Relaxed structures: Pm-3m YMg(100) on Im-3m W(110)

3 cells of YMg(100) on 6 of W(110), with [011] along [1-1-1]; the film is strained by +1.7% and −4.1% in the plane and +1.9% along its normal. The learned potential PET-MAD placed the film on the substrate, for up to three pairs of terminations. DFT then relaxed up to 6 Å on each side of the interface, with the rest of the substrate held and the rest of the film rigid, and the same atoms of each slab alone.

The interface (12 Mg, 36 W and 12 Y atoms), relaxed in r2SCAN+rVV10:
60
Lattice="5.4713 0 0 -2.7356 7.7376 0 0 0 40.96" pbc="T T F"
W 0.913 1.292 6.817
W 3.648 1.292 6.817
W 0.001 3.872 6.817
W 2.737 3.872 6.817
W -0.911 6.451 6.817
W 1.825 6.451 6.817
W 0.001 0.001 8.968
W 2.737 0.001 8.968
W -0.911 2.58 8.968
W 1.825 2.58 8.968
W -1.823 5.16 8.968
W 0.913 5.16 8.968
W 0.912 1.29 11.196
W 3.648 1.29 11.196
W 0 3.869 11.196
W 2.736 3.869 11.196
W -0.912 6.448 11.196
W 1.824 6.448 11.196
W 0 -0.001 13.43
W 2.736 0.004 13.424
W 1.823 2.579 13.43
W 4.558 2.581 13.425
W -1.824 5.16 13.426
W 0.91 5.157 13.427
W 0.91 1.293 15.658
W 3.649 1.289 15.661
W 0.001 3.873 15.665
W 2.724 3.867 15.662
W -0.918 6.441 15.662
W 1.828 6.455 15.664
W 2.719 0.038 17.827
W -1.8 5.204 17.844
W 1.833 2.59 17.89
W 4.557 2.572 17.864
W 0.9 5.106 17.887
W 2.702 7.709 17.891
Y 0.569 1.457 20.429
Y 3.185 3.999 20.419
Y 0.561 6.631 20.439
Mg 3.276 1.479 22.548
Mg 0.498 4.044 22.527
Mg -2.198 6.619 22.51
Y 0.529 1.469 24.424
Y 3.254 4.051 24.426
Y 0.527 6.627 24.405
Mg 3.261 1.472 26.346
Mg 0.525 4.051 26.346
Mg -2.211 6.63 26.346
Y 0.525 1.472 28.284
Y 3.261 4.051 28.284
Y 0.525 6.63 28.284
Mg 3.264 1.471 30.195
Mg 0.528 4.051 30.195
Mg -2.208 6.63 30.195
Y 0.527 1.47 32.142
Y 3.263 4.049 32.142
Y 0.527 6.628 32.142
Mg 3.265 1.471 34.123
Mg 0.53 4.05 34.123
Mg -2.206 6.63 34.123

The strained slab of Pm-3m YMg(100) alone (12 Mg and 12 Y atoms), relaxed in r2SCAN+rVV10:
24
Lattice="5.4713 0 0 -2.7356 7.7376 0 0 0 26.88" pbc="T T F"
Y 0.515 1.48 6.709
Y 3.251 4.06 6.709
Y 0.515 6.639 6.709
Mg 3.251 1.48 8.55
Mg 0.515 4.059 8.55
Mg -2.22 6.638 8.55
Y 0.514 1.48 10.46
Y 3.25 4.06 10.46
Y 0.514 6.639 10.46
Mg 3.249 1.48 12.413
Mg 0.513 4.06 12.413
Mg -2.222 6.639 12.413
Y 0.513 1.48 14.351
Y 3.249 4.06 14.351
Y 0.513 6.639 14.351
Mg 3.252 1.48 16.263
Mg 0.516 4.059 16.263
Mg -2.219 6.639 16.263
Y 0.516 1.479 18.209
Y 3.251 4.058 18.209
Y 0.516 6.637 18.209
Mg 3.254 1.48 20.191
Mg 0.518 4.059 20.191
Mg -2.218 6.638 20.191

The interface (12 Mg, 36 W and 12 Y atoms), relaxed in r2SCAN+rVV10:
60
Lattice="5.4713 0 0 -2.7356 7.7376 0 0 0 40.32" pbc="T T F"
W 0.913 1.292 7.209
W 3.648 1.292 7.209
W 0.001 3.872 7.209
W 2.737 3.872 7.209
W -0.911 6.451 7.209
W 1.825 6.451 7.209
W 0.001 0.001 9.36
W 2.737 0.001 9.36
W -0.911 2.58 9.36
W 1.825 2.58 9.36
W -1.823 5.16 9.36
W 0.913 5.16 9.36
W 0.912 1.29 11.588
W 3.648 1.29 11.588
W 0 3.869 11.588
W 2.736 3.869 11.588
W -0.912 6.448 11.588
W 1.824 6.448 11.588
W 0 0 13.816
W 2.736 0.003 13.818
W 1.823 2.579 13.816
W 4.559 2.576 13.818
W -1.823 5.161 13.817
W 0.911 5.156 13.817
W 0.911 1.29 16.046
W 0.006 3.868 16.048
W 2.746 3.867 16.047
W -0.918 6.448 16.048
W 1.813 6.45 16.047
W 3.647 1.29 16.05
W 1.85 2.584 18.221
W 0.893 5.114 18.226
W -1.805 5.202 18.226
W 2.707 7.732 18.221
W 2.703 0.004 18.308
W -0.881 2.575 18.308
Mg 0.909 1.29 20.401
Mg 3.081 3.809 20.415
Mg 1.472 6.509 20.416
Y 3.645 1.29 21.804
Y 0.503 3.878 21.764
Y -1.422 6.438 21.766
Mg 0.909 1.29 23.703
Mg 3.398 3.887 23.705
Mg 1.155 6.429 23.705
Y 3.644 1.29 25.725
Y 0.908 3.869 25.725
Y -1.827 6.448 25.725
Mg 0.908 1.29 27.663
Mg 3.644 3.869 27.663
Mg 0.908 6.448 27.663
Y 3.645 1.289 29.589
Y 0.909 3.869 29.589
Y -1.826 6.448 29.589
Mg 0.913 1.291 31.519
Mg 3.648 3.87 31.519
Mg 0.913 6.449 31.519
Y 3.649 1.289 33.387
Y 0.913 3.868 33.387
Y -1.822 6.447 33.387

The strained slab of Pm-3m YMg(100) alone (12 Mg and 12 Y atoms), relaxed in r2SCAN+rVV10:
24
Lattice="5.4713 0 0 -2.7356 7.7376 0 0 0 26.88" pbc="T T F"
Mg 0.9 1.286 6.63
Mg 3.639 3.871 6.63
Mg 0.909 6.447 6.631
Y 3.641 1.29 8.663
Y 0.902 3.867 8.663
Y -1.832 6.447 8.664
Mg 0.904 1.289 10.61
Mg 3.638 3.868 10.61
Mg 0.904 6.447 10.609
Y 3.638 1.289 12.526
Y 0.902 3.868 12.526
Y -1.833 6.447 12.526
Mg 0.902 1.289 14.464
Mg 3.638 3.868 14.464
Mg 0.902 6.447 14.464
Y 3.639 1.289 16.39
Y 0.903 3.868 16.39
Y -1.832 6.447 16.39
Mg 0.907 1.29 18.32
Mg 3.642 3.869 18.32
Mg 0.907 6.448 18.32
Y 3.643 1.288 20.189
Y 0.907 3.867 20.189
Y -1.828 6.446 20.189
